Relaxed point defects in Y3IrO6 (R-3)

Each is one defect in a periodic cell, named by the atoms that it adds and removes. Nearby atoms may have rearranged, and its site needn't be the most stable one. Unless it was free, the lattice is the bulk crystal's, which may come from another functional.

Cu in place of one Ir atom (CuIr5O36Y18, charge -3, atomic moments summing to 1 μB), loosely relaxed in r2SCAN:
60
Lattice="4.8345 -8.3737 0 -4.8345 -8.3737 0 0 0 -9.9957" pbc="T T T"
O -1.166 -12.606 -9.324
O 1.877 -11.426 -9.313
O -0.681 -9.379 -9.29
O 3.01 -8.137 -9.013
O 0.68 -1.691 -8.979
O -3.64 -6.836 -8.714
Y 0.852 -7.823 -8.517
Y -2.348 -5.135 -8.468
Y 1.54 -3.723 -8.521
Ir 0.002 -11.136 -8.34
Y -0.808 -14.512 -8.183
Y 3.347 -10.199 -8.158
Y -2.503 -8.701 -8.133
O -1.059 -6.927 -7.836
O 1.769 -5.846 -7.802
O -0.598 -3.894 -7.779
O -1.84 -10.888 -7.371
O 0.661 -12.833 -7.328
O 1.176 -9.705 -7.339
Ir 0.018 -5.568 -6.726
O -0.717 -14.789 -6.017
O 3.576 -10.007 -6.007
O -2.75 -8.685 -6.024
Cu 4.168 -8.258 -5.835
O -1.752 -5.29 -5.685
O 0.617 -7.229 -5.65
O 1.124 -4.203 -5.643
Y 0.821 -13.358 -5.167
Y -2.346 -10.72 -5.201
Y 1.467 -9.354 -5.168
Y -1.576 -7.377 -4.782
Y 2.312 -5.994 -4.769
Y -0.772 -3.361 -4.748
O -1.137 -12.558 -4.334
O 1.765 -11.427 -4.309
O -0.661 -9.497 -4.307
O 2.728 -8.06 -3.979
O -3.499 -6.673 -3.947
O 0.788 -2.022 -3.943
Ir -0.025 -11.17 -3.259
O -1.159 -7.06 -2.607
O 1.823 -5.865 -2.623
O -0.699 -3.937 -2.631
O 0.594 -12.816 -2.177
O -1.727 -10.911 -2.123
O 1.041 -9.811 -2.145
Y 2.478 -8.037 -1.844
Y -3.326 -6.52 -1.843
Y 0.821 -2.25 -1.84
Ir -0.009 -5.615 -1.621
Y -1.544 -13.036 -1.46
Y 2.343 -11.595 -1.485
Y -0.864 -8.919 -1.432
O 3.648 -9.888 -1.334
O -3.057 -8.615 -1.053
O -0.679 -15.066 -1.033
O 0.677 -7.362 -0.661
O 1.176 -4.149 -0.656
O -1.867 -5.298 -0.641
Ir 4.828 -8.377 -0.003

Fe in place of one Ir atom (FeIr5O36Y18, charge +1, atomic moments summing to 3.9 μB), loosely relaxed in r2SCAN:
60
Lattice="4.8345 -8.3737 0 -4.8345 -8.3737 0 0 0 -9.9957" pbc="T T T"
Ir 4.833 -8.373 -9.994
O -1.168 -12.576 -9.329
O 1.8 -11.477 -9.329
O -0.631 -9.435 -9.327
O 3.063 -8.12 -8.938
O -3.726 -6.967 -8.946
O 0.664 -1.659 -8.939
Y 0.845 -7.811 -8.511
Y -2.361 -5.195 -8.5
Y 1.519 -3.727 -8.513
Ir 0.001 -11.168 -8.334
Y -0.845 -14.511 -8.143
Y 3.312 -10.224 -8.141
Y -2.468 -8.761 -8.148
O -1.108 -6.984 -7.715
O 1.771 -5.831 -7.719
O -0.661 -3.918 -7.719
O 0.639 -12.899 -7.336
O -1.799 -10.856 -7.337
O 1.161 -9.746 -7.337
Ir 0.001 -5.578 -6.663
O -0.629 -15.032 -6.003
O 3.658 -9.776 -6.006
O -3.031 -8.69 -6.006
O 0.668 -7.241 -5.615
O -1.772 -5.33 -5.612
O 1.104 -4.168 -5.617
Y 0.838 -13.414 -5.169
Y -2.369 -10.764 -5.164
Y 1.526 -9.314 -5.17
Fe 4.833 -8.373 -4.997
Y -1.529 -7.438 -4.824
Y 2.371 -5.976 -4.83
Y -0.849 -3.329 -4.825
O -1.109 -12.573 -4.377
O 1.765 -11.418 -4.381
O -0.668 -9.505 -4.379
O 3.026 -8.055 -3.992
O -3.66 -6.968 -3.992
O 0.625 -1.715 -3.994
Ir -0.004 -11.166 -3.327
O -1.165 -6.998 -2.66
O 1.796 -5.89 -2.659
O -0.643 -3.847 -2.66
O 0.66 -12.828 -2.274
O -1.777 -10.915 -2.274
O 1.104 -9.758 -2.279
Y -3.316 -6.524 -1.856
Y 0.838 -2.234 -1.852
Y 2.467 -7.982 -1.849
Ir -0.005 -5.577 -1.661
Y -1.522 -13.021 -1.484
Y 2.359 -11.548 -1.497
Y -0.852 -8.932 -1.486
O -0.666 -15.087 -1.054
O -3.069 -8.626 -1.056
O 3.722 -9.777 -1.047
O 0.628 -7.312 -0.67
O -1.808 -5.267 -0.668
O 1.166 -4.169 -0.667

Fe in place of one Ir atom (FeIr5O36Y18, charge -3, atomic moments summing to 3.9 μB), relaxed in r2SCAN:
60
Lattice="4.8345 -8.3737 0 -4.8345 -8.3737 0 0 0 -9.9957" pbc="T T T"
O -1.154 -12.586 -9.332
O 1.934 -11.367 -9.344
O -0.714 -9.329 -9.303
O 0.677 -1.7 -9.003
O 3.054 -8.123 -8.945
Y 0.864 -7.825 -8.545
Y -2.325 -5.101 -8.456
Y 1.559 -3.712 -8.529
Ir 0.012 -11.085 -8.36
Y -0.779 -14.531 -8.152
Y 3.378 -10.159 -8.09
Y -2.547 -8.66 -8.132
O -3.575 -6.753 -8.141
O -0.995 -6.925 -7.798
O 1.757 -5.823 -7.776
O -0.589 -3.867 -7.688
O -1.82 -10.858 -7.362
O 0.665 -12.715 -7.311
O 1.198 -9.689 -7.328
Ir 0.031 -5.557 -6.666
O -0.74 -14.898 -5.996
O 3.627 -9.834 -5.952
O -2.883 -8.715 -5.977
O 0.644 -7.242 -5.627
O -1.748 -5.301 -5.609
O 1.113 -4.166 -5.584
Y 0.811 -13.418 -5.243
Y -2.338 -10.762 -5.2
Y 1.525 -9.327 -5.167
Fe 4.833 -8.373 -4.995
Y -1.529 -7.417 -4.827
Y 2.335 -5.982 -4.799
Y -0.813 -3.325 -4.749
O -1.117 -12.578 -4.41
O 1.743 -11.443 -4.385
O -0.648 -9.502 -4.367
O 2.879 -8.026 -4.02
O -3.631 -6.911 -4.038
O 0.742 -1.847 -3.999
Ir -0.036 -11.188 -3.327
O -1.202 -7.057 -2.665
O -0.666 -4.034 -2.683
O 1.818 -5.888 -2.634
O 0.585 -12.879 -2.306
O -1.761 -10.921 -2.216
O 0.988 -9.82 -2.194
O 3.569 -9.995 -1.891
Y 2.545 -8.087 -1.864
Y -3.383 -6.586 -1.9
Y 0.774 -2.21 -1.842
Ir -0.014 -5.661 -1.634
Y -1.563 -13.033 -1.465
Y 2.322 -11.643 -1.542
Y -0.867 -8.92 -1.446
O -0.682 -15.046 -0.989
O -3.059 -8.622 -1.043
O 0.712 -7.418 -0.688
O -1.935 -5.376 -0.654
O 1.15 -4.159 -0.663
Ir 4.829 -8.376 0

Fe in place of one Ir atom (FeIr5O36Y18, charge -2, atomic moments summing to 4.9 μB), loosely relaxed in r2SCAN:
60
Lattice="4.8345 -8.3737 0 -4.8345 -8.3737 0 0 0 -9.9957" pbc="T T T"
Fe -4.809 -8.378 -9.987
O -1.188 -12.614 -9.329
O 1.867 -11.466 -9.322
O -0.657 -9.418 -9.317
O 3.058 -8.094 -8.877
O -3.77 -7.015 -8.844
O 0.678 -1.657 -8.798
Y 0.852 -7.837 -8.509
Y -2.398 -5.203 -8.514
Y 1.517 -3.709 -8.512
Ir 0.008 -11.172 -8.332
Y 3.35 -10.189 -8.159
Y -0.856 -14.516 -8.123
Y -2.479 -8.779 -8.124
O -1.12 -6.982 -7.743
O 1.748 -5.834 -7.718
O -0.678 -3.939 -7.734
O 0.641 -12.909 -7.318
O -1.808 -10.878 -7.314
O 1.184 -9.748 -7.328
Ir -0.025 -5.589 -6.681
O -0.656 -15.041 -5.994
O 3.64 -9.82 -5.995
O -2.977 -8.704 -5.968
O 0.62 -7.285 -5.669
O -1.79 -5.335 -5.621
O 1.074 -4.184 -5.635
Y -2.303 -10.828 -5.155
Y 1.502 -9.35 -5.181
Y 0.793 -13.384 -5.143
Ir 0.001 -0.021 -5.002
Y -1.535 -7.431 -4.804
Y 2.315 -6.024 -4.838
Y -0.841 -3.348 -4.827
O -1.223 -12.727 -4.543
O 1.824 -11.41 -4.377
O -0.664 -9.453 -4.355
O 2.963 -8.084 -4.021
O -3.649 -6.936 -4.015
O 0.675 -1.787 -4.049
Ir 0.024 -11.151 -3.356
O -1.17 -7.008 -2.664
O 1.824 -5.872 -2.665
O -0.656 -3.823 -2.675
O 0.691 -12.837 -2.324
O -1.768 -10.919 -2.319
O 1.212 -9.653 -2.035
Y 0.871 -2.229 -1.896
Y 2.503 -7.941 -1.815
Y -3.334 -6.547 -1.844
Ir -0.008 -5.56 -1.655
Y -1.49 -13.009 -1.508
Y 2.366 -11.503 -1.495
Y -0.813 -8.935 -1.493
O -0.64 -15.052 -1.115
O 3.828 -9.739 -1.106
O -3.046 -8.65 -1.123
O -1.869 -5.279 -0.66
O 1.196 -4.114 -0.667
O 0.643 -7.275 -0.632

Fe in place of one Ir atom (FeIr5O36Y18, atomic moments summing to 4.9 μB), loosely relaxed in r2SCAN:
60
Lattice="4.8345 -8.3737 0 -4.8345 -8.3737 0 0 0 -9.9957" pbc="T T T"
O -1.194 -12.609 -9.317
O 1.845 -11.476 -9.317
O -0.654 -9.409 -9.317
O 3.068 -8.115 -8.935
O -3.73 -6.972 -8.94
O 0.66 -1.656 -8.937
Y 0.842 -7.813 -8.521
Y -2.359 -5.195 -8.52
Y 1.51 -3.734 -8.52
Ir -0.002 -11.164 -8.322
Y -0.842 -14.508 -8.134
Y 3.314 -10.22 -8.135
Y -2.475 -8.765 -8.133
O -1.103 -6.98 -7.715
O 1.763 -5.835 -7.714
O -0.663 -3.927 -7.716
O 0.657 -12.924 -7.335
O -1.857 -10.855 -7.335
O 1.191 -9.711 -7.336
Ir -0.002 -5.581 -6.65
O -0.636 -15.046 -6.001
O 3.676 -9.778 -6.003
O -3.041 -8.672 -5.999
O 0.658 -7.236 -5.586
O -1.765 -5.324 -5.587
O 1.102 -4.182 -5.586
Y 0.836 -13.427 -5.185
Y -2.382 -10.756 -5.184
Y 1.538 -9.308 -5.186
Fe 4.833 -8.373 -4.997
Y -1.542 -7.437 -4.808
Y 2.379 -5.988 -4.81
Y -0.841 -3.318 -4.809
O -1.106 -12.562 -4.409
O 1.761 -11.421 -4.408
O -0.661 -9.509 -4.409
O 3.037 -8.073 -3.996
O -3.68 -6.967 -3.992
O 0.632 -1.7 -3.994
Ir -0.003 -11.164 -3.344
O -1.194 -7.034 -2.66
O 1.854 -5.89 -2.661
O -0.661 -3.822 -2.661
O 0.659 -12.818 -2.278
O -1.767 -10.91 -2.28
O 1.099 -9.765 -2.279
Y 2.472 -7.98 -1.862
Y -3.317 -6.526 -1.86
Y 0.837 -2.238 -1.861
Ir -0.001 -5.581 -1.673
Y -1.515 -13.012 -1.475
Y 2.356 -11.55 -1.476
Y -0.847 -8.93 -1.475
O -0.663 -15.089 -1.058
O 3.726 -9.773 -1.055
O -3.072 -8.631 -1.06
O 0.651 -7.336 -0.678
O -1.849 -5.269 -0.679
O 1.191 -4.136 -0.678
Ir 4.833 -8.373 0.001

Fe in place of one Ir atom (FeIr15O96Y48, charge -1, atomic moments summing to 3.9 μB), loosely relaxed in r2SCAN:
160
Lattice="9.6691 5.5824 6.6638 -9.6691 5.5824 6.6638 0 -11.1649 6.6638" pbc="T T T"
O -1.243 -1.515 4
O 1.937 -0.312 4
O -0.68 1.799 4.011
O 1.107 -4.191 4.376
O -4.189 1.139 4.374
O 3.081 3.059 4.369
Y 2.478 -2.376 4.797
Y -3.305 -0.958 4.798
Y 0.827 3.336 4.803
Fe 0 0 4.998
Y -0.826 -3.336 5.193
Y 3.305 0.958 5.198
Y -2.478 2.377 5.199
O -3.08 -3.059 5.627
O 4.189 -1.138 5.622
O -1.107 4.192 5.62
O 0.68 -1.798 5.985
O -1.937 0.313 5.996
O 1.243 1.516 5.996
Ir -4.843 -2.796 6.678
Ir 4.841 -2.795 6.674
Ir 0.001 5.589 6.672
O -1.194 -7.027 7.346
O 1.85 -5.884 7.34
O -6.022 1.34 7.34
O 6.68 2.476 7.341
O -5.484 4.548 7.341
O 4.169 4.545 7.337
O -0.677 -3.831 7.359
O 3.663 1.321 7.366
O -2.978 2.509 7.362
O 1.102 -9.766 7.726
O -4.182 -4.447 7.743
O 3.088 -2.538 7.749
O 5.942 -1.4 7.742
O -9.01 3.931 7.726
O -1.758 5.845 7.739
O 7.909 5.841 7.725
O -3.747 -1.412 7.765
O 0.653 3.948 7.755
Y 2.477 -7.984 8.128
Y -3.32 -6.524 8.134
Y 0.843 -2.241 8.109
Y -2.368 0.391 8.116
Y 7.308 0.385 8.131
Y -8.157 1.848 8.127
Y 1.523 1.852 8.116
Y -3.986 6.137 8.13
Y 5.676 6.141 8.126
Ir 0 -5.582 8.33
Ir -4.835 2.792 8.33
Ir 4.834 2.791 8.33
Y 3.32 -4.641 8.526
Y -2.476 -3.18 8.532
Y -5.683 -0.554 8.53
Y 3.993 -0.559 8.534
Y -1.513 3.735 8.532
Y 8.146 3.731 8.543
Y -7.301 5.193 8.544
Y 2.361 5.198 8.528
Y -0.843 -8.924 8.551
O -3.088 -8.627 8.911
O 4.182 -6.718 8.917
O -1.101 -1.398 8.934
O -7.911 -0.262 8.921
O 1.759 -0.258 8.935
O 9.015 1.635 8.905
O -0.659 1.652 8.934
O -5.922 6.995 8.895
O 3.727 6.983 8.917
O 0.677 -7.333 9.301
O -1.85 -5.281 9.32
O 1.195 -4.137 9.314
O -4.186 1.036 9.319
O 5.5 1.038 9.323
O -6.691 3.074 9.297
O 2.989 3.107 9.318
O -3.648 4.243 9.319
O 6.006 4.261 9.293
Ir -0.001 -0.001 10
O -6.026 -4.24 10.678
O 3.643 -4.241 10.676
O -2.983 -3.104 10.683
O 6.686 -3.098 10.679
O -5.497 -1.034 10.681
O 4.176 -1.032 10.685
O -1.194 4.133 10.684
O 1.853 5.277 10.679
O -0.659 7.339 10.677
O -4.17 6.724 11.049
O -3.737 -6.976 11.056
O 5.939 -6.973 11.058
O -9.009 -1.655 11.062
O 0.656 -1.654 11.073
O -1.761 0.257 11.072
O 7.909 0.252 11.057
O 1.103 1.396 11.071
O 3.07 8.63 11.059
Y -2.354 -5.205 11.468
Y 7.312 -5.194 11.467
Y -8.152 -3.733 11.469
Y 1.513 -3.736 11.46
Y -3.992 0.557 11.463
Y 5.683 0.561 11.47
Y 2.478 3.179 11.463
Y -3.328 4.642 11.466
Y 0.842 8.929 11.467
Ir -4.834 -2.791 11.662
Ir 4.835 -2.791 11.662
Ir 0 5.582 11.662
Y -5.677 -6.139 11.861
Y 3.986 -6.143 11.853
Y -1.517 -1.849 11.855
Y 8.156 -1.847 11.864
Y -7.314 -0.377 11.856
Y 2.357 -0.389 11.857
Y -0.843 2.237 11.857
Y 3.327 6.524 11.857
Y -2.478 7.986 11.86
O -7.908 -5.839 12.252
O 1.76 -5.834 12.267
O -0.66 -3.927 12.262
O 9.013 -3.928 12.251
O -5.932 1.394 12.268
O 3.73 1.391 12.265
O -3.07 2.535 12.264
O 4.17 4.441 12.275
O -1.103 9.769 12.252
O 5.493 -4.55 12.638
O -4.171 -4.549 12.643
O -6.686 -2.478 12.641
O 2.983 -2.484 12.644
O -3.643 -1.342 12.646
O 6.026 -1.341 12.647
O 0.659 3.826 12.646
O -1.853 5.888 12.644
O 1.194 7.032 12.64
O -1.187 -1.449 14.006
O 1.849 -0.304 14.007
O -0.662 1.754 14.008
O 1.107 -4.176 14.396
O -4.17 1.128 14.397
O 3.061 3.047 14.401
Y 2.477 -2.399 14.793
Y -3.316 -0.946 14.794
Y 0.838 3.345 14.796
Ir 0 0 14.994
Y -0.839 -3.344 15.192
Y 3.316 0.946 15.194
Y -2.477 2.399 15.194
O -3.061 -3.047 15.587
O 4.17 -1.128 15.59
O -1.107 4.176 15.591
O 0.662 -1.754 15.98
O -1.849 0.304 15.98
O 1.187 1.449 15.982
Ir -4.826 -2.786 16.645
Ir 4.828 -2.787 16.649
Ir -0.001 5.576 16.652
Ir 0.001 0.001 19.987

Cr in place of one Y atom (CrIr6O36Y17, charge +3, atomic moments summing to 1.7 μB), loosely relaxed in r2SCAN:
60
Lattice="4.8345 -8.3737 0 -4.8345 -8.3737 0 0 0 -9.9957" pbc="T T T"
Ir 0.004 -16.691 -9.938
O -1.145 -12.778 -9.266
O 1.747 -11.513 -9.303
O -0.575 -9.514 -9.329
O 0.702 -1.651 -8.924
O -3.928 -6.871 -8.771
O 3.22 -7.897 -8.741
Y 0.928 -7.748 -8.5
Y -2.414 -5.189 -8.465
Y 1.564 -3.792 -8.461
Ir -0.021 -11.219 -8.342
Y 3.371 -10.183 -8.181
Y -2.453 -8.759 -8.179
Cr -0.761 -14.496 -7.992
O -1.088 -6.969 -7.766
O -0.664 -3.914 -7.745
O 1.883 -5.828 -7.577
O 1.177 -9.759 -7.392
O 0.432 -12.932 -7.334
O -1.756 -10.866 -7.331
Ir 0.003 -5.564 -6.672
O -0.568 -15.121 -6.132
O 3.667 -9.785 -6.01
O -3.031 -8.708 -6.02
O -1.82 -5.313 -5.708
O 0.643 -7.247 -5.634
O 1.076 -4.141 -5.613
Y 0.836 -13.399 -5.166
Y 1.471 -9.332 -5.232
Y -2.382 -10.775 -5.146
Ir 4.832 -8.373 -5.071
Y -1.507 -7.427 -4.858
Y 2.36 -5.96 -4.924
Y -0.871 -3.343 -4.81
O -1.126 -12.593 -4.405
O 1.738 -11.43 -4.423
O -0.69 -9.497 -4.369
O 3.03 -8.044 -4.099
O -3.661 -6.981 -4.053
O 0.582 -1.629 -3.973
Ir -0.02 -11.181 -3.341
O -1.125 -6.945 -2.685
O 1.74 -5.903 -2.693
O -0.636 -3.826 -2.642
O 0.662 -12.834 -2.292
O -1.785 -10.942 -2.253
O 1.113 -9.785 -2.31
Y 2.491 -8.008 -1.93
Y -3.324 -6.528 -1.888
Y 0.838 -2.199 -1.774
Ir 0.006 -5.586 -1.663
Y 2.348 -11.553 -1.476
Y -0.825 -8.945 -1.487
Y -1.511 -13.074 -1.442
O -0.639 -15.149 -1.176
O 3.696 -9.759 -0.956
O -3.027 -8.587 -1.002
O 0.677 -7.334 -0.681
O -1.772 -5.291 -0.652
O 1.136 -4.221 -0.644

Cr in place of one Y atom (CrIr6O36Y17, charge +1, atomic moments summing to 1.7 μB), loosely relaxed in r2SCAN:
60
Lattice="4.8345 -8.3737 0 -4.8345 -8.3737 0 0 0 -9.9957" pbc="T T T"
Ir -0.009 -16.691 -9.936
O 1.816 -11.496 -9.292
O -0.612 -9.436 -9.318
O -1.125 -12.79 -9.248
O 0.678 -1.637 -8.903
O 3.193 -7.923 -8.756
O -3.944 -6.886 -8.749
Y 0.913 -7.752 -8.517
Y -2.418 -5.183 -8.485
Y 1.56 -3.779 -8.488
Ir -0.025 -11.215 -8.342
Y 3.355 -10.177 -8.167
Y -2.469 -8.752 -8.165
Cr -0.751 -14.474 -7.973
O -1.088 -6.955 -7.776
O -0.658 -3.921 -7.749
O 1.858 -5.819 -7.614
O 1.16 -9.738 -7.392
O 0.471 -12.983 -7.341
O -1.817 -10.847 -7.346
Ir 0.002 -5.565 -6.672
O -0.605 -15.079 -6.125
O 3.652 -9.826 -6.005
O -2.995 -8.696 -6.006
O -1.805 -5.317 -5.68
O 0.644 -7.247 -5.63
O 1.08 -4.162 -5.59
Y 0.833 -13.409 -5.194
Y -2.376 -10.774 -5.172
Y 1.483 -9.334 -5.242
Ir 0 -0.01 -5.063
Y 2.366 -5.974 -4.898
Y -1.507 -7.428 -4.832
Y -0.859 -3.345 -4.792
O -1.114 -12.582 -4.426
O 1.74 -11.433 -4.438
O -0.675 -9.511 -4.398
O 2.997 -8.064 -4.098
O -3.66 -6.95 -4.056
O 0.621 -1.7 -3.98
Ir -0.01 -11.18 -3.345
O -1.163 -7.006 -2.681
O 1.816 -5.891 -2.695
O -0.655 -3.824 -2.631
O 0.662 -12.825 -2.281
O 1.11 -9.79 -2.292
O -1.76 -10.934 -2.243
Y 2.488 -7.995 -1.937
Y -3.317 -6.532 -1.899
Y 0.841 -2.211 -1.8
Ir 0.007 -5.587 -1.662
Y -0.827 -8.935 -1.466
Y -1.516 -13.069 -1.434
Y 2.353 -11.562 -1.449
O -0.639 -15.149 -1.174
O 3.714 -9.753 -0.997
O -3.049 -8.597 -1.015
O 0.694 -7.34 -0.691
O 1.192 -4.158 -0.653
O -1.842 -5.307 -0.647

Cr in place of one Y atom (CrIr6O36Y17, charge -3, atomic moments summing to 1.7 μB), loosely relaxed in r2SCAN:
60
Lattice="4.8345 -8.3737 0 -4.8345 -8.3737 0 0 0 -9.9957" pbc="T T T"
Ir -4.807 -8.348 -9.961
O 1.797 -11.456 -9.374
O -1.097 -12.652 -9.332
O -0.604 -9.417 -9.283
O 0.682 -1.669 -8.915
O -3.807 -6.962 -8.841
O 3.264 -7.943 -8.737
Y -2.431 -5.173 -8.568
Y 0.941 -7.606 -8.395
Ir 0.002 -11.187 -8.319
Y 1.603 -3.923 -8.341
Y 3.331 -10.188 -8.196
Y -2.461 -8.802 -8.137
Cr -0.638 -14.566 -7.932
O -1.213 -7.003 -7.851
O -0.803 -3.857 -7.787
O 2.434 -5.805 -7.489
O 1.208 -9.669 -7.408
O 0.564 -13.004 -7.31
O -1.824 -10.861 -7.296
Ir -0.184 -5.553 -6.847
O -0.492 -15.122 -6.068
O 3.61 -9.877 -6.023
O -2.982 -8.715 -5.968
O 0.549 -7.285 -5.836
O 0.986 -4.123 -5.794
Y 1.45 -9.337 -5.261
Y 2.313 -6.001 -5.164
Y 0.759 -13.414 -5.057
Y -2.383 -10.818 -5.135
O -1.942 -5.297 -5.025
Ir -0.012 -0.084 -5.023
Y -1.537 -7.394 -4.796
Y -0.886 -3.389 -4.776
O -1.301 -12.71 -4.588
O 1.736 -11.331 -4.363
O -0.69 -9.481 -4.358
O 2.909 -8.043 -4.149
O -3.72 -7.058 -3.965
O 0.635 -1.807 -3.931
Ir -0.041 -11.155 -3.306
O 1.824 -5.858 -2.709
O -1.14 -7.076 -2.621
O -0.665 -3.804 -2.584
O 0.66 -12.891 -2.359
O -1.815 -10.93 -2.22
O 1.209 -9.616 -2.098
Y 2.497 -7.899 -1.958
Y -3.288 -6.556 -1.883
Y 0.836 -2.265 -1.741
Ir 0.015 -5.578 -1.635
Y -1.508 -13.034 -1.453
Y 2.298 -11.505 -1.523
Y -0.769 -8.953 -1.421
O -0.604 -15.124 -1.14
O 3.725 -9.749 -1.014
O -3.03 -8.632 -1.033
O -1.879 -5.272 -0.691
O 0.742 -7.267 -0.596
O 1.21 -4.187 -0.579

Cr in place of one Y atom (CrIr6O36Y17, charge -2, atomic moments summing to 2.6 μB), loosely relaxed in r2SCAN:
60
Lattice="4.8345 -8.3737 0 -4.8345 -8.3737 0 0 0 -9.9957" pbc="T T T"
O 1.838 -11.47 -9.376
O -0.993 -12.69 -9.277
O -0.629 -9.414 -9.287
O 2.847 -8.347 -9.322
O 0.599 -1.683 -8.952
O 0.832 -15.284 -8.798
Y -2.369 -5.2 -8.554
Y 0.912 -7.654 -8.457
Y 1.55 -3.963 -8.392
Ir 0.043 -11.141 -8.318
Y 3.285 -10.201 -8.165
Y -2.53 -8.787 -8.203
Cr -0.604 -14.206 -7.924
O 2.438 -6.023 -7.916
O -1.24 -7.016 -7.731
O -0.759 -3.886 -7.748
O -1.85 -10.87 -7.377
O 0.751 -12.871 -7.26
O 1.178 -9.644 -7.342
Ir -0.093 -5.572 -6.793
O -0.587 -14.971 -6.023
O 3.611 -9.846 -6.002
O -3.004 -8.691 -6.016
O 1.109 -4.158 -5.78
O 0.648 -7.229 -5.705
Y -2.386 -10.753 -5.233
Y 1.5 -9.291 -5.212
Y 0.823 -13.403 -5.052
O -1.912 -5.289 -5.05
Ir 4.812 -8.396 -5.024
Y 2.338 -5.978 -4.922
Y -1.525 -7.39 -4.84
Y -0.852 -3.387 -4.826
O -1.176 -12.526 -4.376
O 1.728 -11.337 -4.368
O -0.686 -9.509 -4.384
O 2.952 -8.034 -4.042
O -3.7 -7.033 -3.974
O 0.676 -1.768 -3.99
Ir -0.032 -11.146 -3.305
O -1.177 -7.061 -2.658
O 1.838 -5.878 -2.688
O -0.608 -3.804 -2.644
O 0.661 -12.841 -2.309
O -1.743 -10.925 -2.159
O 1.083 -9.771 -2.232
Y -3.315 -6.558 -1.89
Y 2.429 -7.978 -1.814
Y 0.88 -2.271 -1.807
Ir -0.003 -5.585 -1.677
Y 2.376 -11.552 -1.518
Y -1.497 -13.068 -1.408
Y -0.835 -8.918 -1.405
O -0.641 -15.137 -1.198
O 3.802 -9.767 -1.24
O -3 -8.563 -0.89
O 0.601 -7.294 -0.659
O -1.872 -5.288 -0.704
O 1.227 -4.191 -0.612
Ir 4.763 -8.37 -0.019

Cr in place of one Y atom (CrIr6O36Y17, charge +2, atomic moments summing to 0.8 μB), loosely relaxed in r2SCAN:
60
Lattice="4.8345 -8.3737 0 -4.8345 -8.3737 0 0 0 -9.9957" pbc="T T T"
Ir -0.002 -16.688 -9.933
O -1.132 -12.783 -9.251
O 1.783 -11.5 -9.297
O -0.594 -9.476 -9.317
O 0.691 -1.643 -8.912
O 3.221 -7.9 -8.73
O -3.941 -6.882 -8.747
Y 0.923 -7.749 -8.511
Y -2.416 -5.19 -8.478
Y 1.559 -3.785 -8.481
Ir -0.025 -11.226 -8.336
Y 3.367 -10.176 -8.178
Y -2.464 -8.754 -8.173
Cr -0.759 -14.498 -7.978
O -1.084 -6.964 -7.772
O -0.666 -3.916 -7.746
O 1.867 -5.823 -7.607
O 1.171 -9.75 -7.394
O 0.452 -12.963 -7.337
O -1.789 -10.853 -7.341
Ir 0.003 -5.564 -6.676
O -0.592 -15.104 -6.132
O 3.66 -9.807 -6.009
O -3.011 -8.701 -6.007
O -1.809 -5.314 -5.692
O 0.648 -7.247 -5.637
O 1.08 -4.153 -5.604
Y 0.838 -13.399 -5.182
Y -2.375 -10.778 -5.159
Y 1.477 -9.331 -5.237
Ir 4.832 -8.376 -5.073
Y 2.359 -5.964 -4.901
Y -1.501 -7.423 -4.842
Y -0.863 -3.345 -4.799
O -1.118 -12.589 -4.417
O 1.741 -11.43 -4.43
O -0.682 -9.504 -4.387
O 3.016 -8.056 -4.096
O -3.663 -6.963 -4.062
O 0.602 -1.662 -3.984
Ir -0.016 -11.18 -3.344
O -1.146 -6.981 -2.684
O 1.779 -5.898 -2.694
O -0.648 -3.826 -2.638
O 0.659 -12.828 -2.283
O 1.108 -9.786 -2.301
O -1.772 -10.939 -2.25
Y 2.489 -8.002 -1.929
Y -3.321 -6.529 -1.894
Y 0.839 -2.204 -1.789
Ir 0.004 -5.587 -1.661
Y 2.35 -11.554 -1.464
Y -0.831 -8.94 -1.475
Y -1.517 -13.075 -1.435
O -0.639 -15.149 -1.172
O 3.708 -9.753 -0.983
O -3.044 -8.594 -1.018
O 0.685 -7.338 -0.684
O 1.166 -4.186 -0.653
O -1.811 -5.3 -0.649
